Relaxed structures from a DFT study of interstitial F at the 1/2⟨110⟩ 60° dislocation in Rh (Fm-3m)

They can include metastable forms and reference structures, such as a clean host or a free molecule. Learned potentials proposed many of the starting structures, and made any amorphous part.

The defect in the perfect supercell (FRh243), relaxed in PBEsol with the first 33 atoms held:
244
Lattice="20.8401 0 1.3369 11.5778 19.6482 1.3369 0 0 8.0214" pbc="T T T"
Rh 5.403 4.366 1.337
Rh 11.578 6.549 1.337
Rh 6.175 2.183 2.674
Rh 3.087 4.366 2.674
Rh 7.719 4.366 2.674
Rh 23.156 6.549 2.674
Rh 15.437 8.733 2.674
Rh 20.068 8.733 2.674
Rh 16.981 10.916 2.674
Rh 5.403 4.366 4.011
Rh 11.578 6.549 4.011
Rh 20.84 6.549 4.011
Rh 17.753 8.733 4.011
Rh 6.175 2.183 5.348
Rh 3.087 4.366 5.348
Rh 7.719 4.366 5.348
Rh 23.156 6.549 5.348
Rh 15.437 8.733 5.348
Rh 20.068 8.733 5.348
Rh 16.981 10.916 5.348
Rh 5.403 4.366 6.685
Rh 11.578 6.549 6.685
Rh 20.84 6.549 6.685
Rh 17.753 8.733 6.685
Rh 6.175 2.183 8.021
Rh 3.087 4.366 8.021
Rh 7.719 4.366 8.021
Rh 23.156 6.549 8.021
Rh 15.437 8.733 8.021
Rh 20.068 8.733 8.021
Rh 16.981 10.916 8.021
Rh 20.84 6.549 9.358
Rh 17.753 8.733 9.358
Rh 0.029 0.014 0.004
Rh 2.328 0.001 1.339
Rh 6.944 0.002 1.335
Rh 11.561 0.01 1.331
Rh 16.213 0.003 1.335
Rh 3.863 2.185 1.338
Rh 8.487 2.186 1.337
Rh 13.113 2.205 1.337
Rh 17.761 2.197 1.338
Rh 10.031 4.369 1.335
Rh 14.665 4.374 1.335
Rh 6.948 6.542 1.338
Rh 16.21 6.552 1.337
Rh 8.495 8.719 1.337
Rh 13.123 8.734 1.336
Rh 10.04 10.909 1.336
Rh 14.667 10.914 1.337
Rh 11.583 13.095 1.337
Rh 13.129 15.278 1.336
Rh 0.009 0.005 2.673
Rh 4.639 0.002 2.674
Rh 9.25 0.004 2.671
Rh 18.532 0.008 2.674
Rh 13.856 0.074 2.703
Rh 1.549 2.185 2.674
Rh 10.798 2.193 2.671
Rh 15.436 2.198 2.676
Rh 20.074 2.189 2.675
Rh 12.344 4.384 2.67
Rh 16.981 4.37 2.673
Rh 21.613 4.368 2.674
Rh 4.631 6.545 2.675
Rh 9.266 6.541 2.673
Rh 13.895 6.554 2.673
Rh 18.524 6.552 2.674
Rh 6.178 8.718 2.676
Rh 10.809 8.728 2.674
Rh 24.696 8.721 2.674
Rh 7.729 10.881 2.685
Rh 12.353 10.914 2.674
Rh 21.608 10.91 2.674
Rh 26.24 10.882 2.679
Rh 27.81 13.01 2.715
Rh 9.27 13.087 2.677
Rh 13.896 13.096 2.673
Rh 18.523 13.097 2.674
Rh 23.146 13.086 2.675
Rh 10.818 15.277 2.677
Rh 15.44 15.279 2.673
Rh 20.062 15.279 2.673
Rh 24.698 15.275 2.672
Rh 29.337 15.278 2.672
Rh 12.383 17.466 2.684
Rh 16.983 17.464 2.671
Rh 21.589 17.465 2.674
Rh 30.965 17.472 2.713
Rh 26.067 17.591 2.894
Rh 2.328 0.001 4.007
Rh 6.946 0.001 4.011
Rh 11.546 0.022 4.011
Rh 16.215 0.01 4.01
Rh 3.863 2.184 4.01
Rh 8.487 2.185 4.011
Rh 13.104 2.226 4.011
Rh 17.756 2.19 4.01
Rh 10.033 4.366 4.011
Rh 14.664 4.376 4.01
Rh 19.297 4.369 4.011
Rh 6.949 6.539 4.011
Rh 16.21 6.554 4.011
Rh 8.501 8.702 4.011
Rh 13.122 8.733 4.011
Rh 22.383 8.73 4.011
Rh 10.04 10.905 4.011
Rh 14.666 10.914 4.011
Rh 19.294 10.915 4.011
Rh 23.924 10.908 4.013
Rh 11.579 13.097 4.011
Rh 16.208 13.097 4.01
Rh 20.838 13.097 4.01
Rh 25.467 13.088 4.011
Rh 13.131 15.279 4.011
Rh 17.75 15.279 4.01
Rh 22.37 15.277 4.013
Rh 27.013 15.275 4.005
Rh 14.694 17.464 4.011
Rh 19.279 17.465 4.005
Rh 23.845 17.473 4.039
Rh 28.563 17.471 4.002
Rh 0.028 0.014 5.341
Rh 4.635 0.001 5.346
Rh 9.249 0.003 5.35
Rh 18.531 0.007 5.345
Rh 13.858 0.075 5.318
Rh 1.552 2.189 5.347
Rh 15.437 2.198 5.346
Rh 20.073 2.189 5.346
Rh 16.981 4.37 5.348
Rh 21.614 4.368 5.347
Rh 4.632 6.545 5.347
Rh 9.266 6.541 5.348
Rh 13.895 6.554 5.348
Rh 18.525 6.552 5.347
Rh 6.178 8.717 5.346
Rh 10.809 8.729 5.348
Rh 24.699 8.726 5.347
Rh 7.729 10.88 5.337
Rh 12.352 10.914 5.348
Rh 21.609 10.913 5.348
Rh 26.242 10.902 5.347
Rh 9.271 13.088 5.343
Rh 13.896 13.096 5.348
Rh 18.521 13.097 5.347
Rh 23.15 13.092 5.347
Rh 27.791 13.077 5.347
Rh 10.818 15.278 5.344
Rh 15.441 15.279 5.348
Rh 20.059 15.279 5.347
Rh 24.693 15.272 5.348
Rh 29.326 15.285 5.347
Rh 12.384 17.467 5.337
Rh 16.985 17.464 5.349
Rh 21.567 17.467 5.347
Rh 26.213 17.485 5.348
Rh 30.894 17.466 5.348
Rh 10.797 2.193 5.351
Rh 12.344 4.384 5.351
Rh 2.33 0.004 6.684
Rh 6.941 0.001 6.685
Rh 11.562 0.011 6.69
Rh 16.213 0.006 6.686
Rh 3.863 2.185 6.684
Rh 8.486 2.185 6.685
Rh 13.113 2.205 6.684
Rh 17.76 2.197 6.683
Rh 10.031 4.368 6.686
Rh 14.665 4.374 6.686
Rh 19.299 4.372 6.684
Rh 6.949 6.543 6.684
Rh 16.21 6.552 6.684
Rh 8.495 8.719 6.684
Rh 13.123 8.733 6.685
Rh 22.383 8.73 6.684
Rh 10.04 10.909 6.685
Rh 14.666 10.914 6.685
Rh 19.295 10.915 6.684
Rh 23.924 10.907 6.683
Rh 11.583 13.095 6.684
Rh 16.209 13.096 6.685
Rh 20.838 13.097 6.686
Rh 25.466 13.088 6.683
Rh 13.129 15.278 6.685
Rh 17.751 15.279 6.686
Rh 22.37 15.277 6.683
Rh 27.011 15.274 6.692
Rh 14.675 17.465 6.682
Rh 19.279 17.464 6.69
Rh 23.848 17.474 6.655
Rh 28.562 17.469 6.691
Rh 26.066 17.591 7.802
Rh 4.633 0.001 8.022
Rh 9.252 0.003 8.021
Rh 13.884 0.019 8.021
Rh 18.592 0.072 8.021
Rh 1.552 2.189 8.022
Rh 10.799 2.19 8.021
Rh 15.437 2.187 8.022
Rh 20.091 2.207 8.021
Rh 12.347 4.374 8.021
Rh 16.981 4.371 8.021
Rh 21.621 4.378 8.021
Rh 4.631 6.544 8.021
Rh 9.265 6.546 8.021
Rh 13.893 6.553 8.021
Rh 18.524 6.552 8.021
Rh 6.176 8.715 8.021
Rh 10.809 8.729 8.022
Rh 24.696 8.721 8.02
Rh 7.727 10.882 8.022
Rh 12.352 10.914 8.021
Rh 21.608 10.911 8.021
Rh 26.24 10.882 8.015
Rh 27.81 13.008 7.98
Rh 9.268 13.091 8.021
Rh 13.896 13.095 8.021
Rh 18.523 13.097 8.021
Rh 23.146 13.086 8.02
Rh 10.814 15.278 8.021
Rh 15.438 15.279 8.022
Rh 20.062 15.279 8.023
Rh 24.698 15.276 8.023
Rh 29.336 15.277 8.023
Rh 12.381 17.467 8.021
Rh 16.978 17.463 8.022
Rh 21.59 17.466 8.02
Rh 30.964 17.471 7.98
Rh 19.299 4.373 9.358
Rh 22.375 8.719 9.358
Rh 19.294 10.914 9.358
Rh 23.912 10.885 9.358
Rh 25.427 13.009 9.357
Rh 16.21 13.097 9.358
Rh 20.836 13.097 9.358
Rh 27.014 14.918 9.358
Rh 17.751 15.279 9.358
Rh 22.382 15.28 9.358
F 27.064 16.882 9.358
Rh 14.676 17.464 9.36
Rh 19.289 17.463 9.358
Rh 23.907 17.467 9.358
Rh 28.898 17.588 9.358
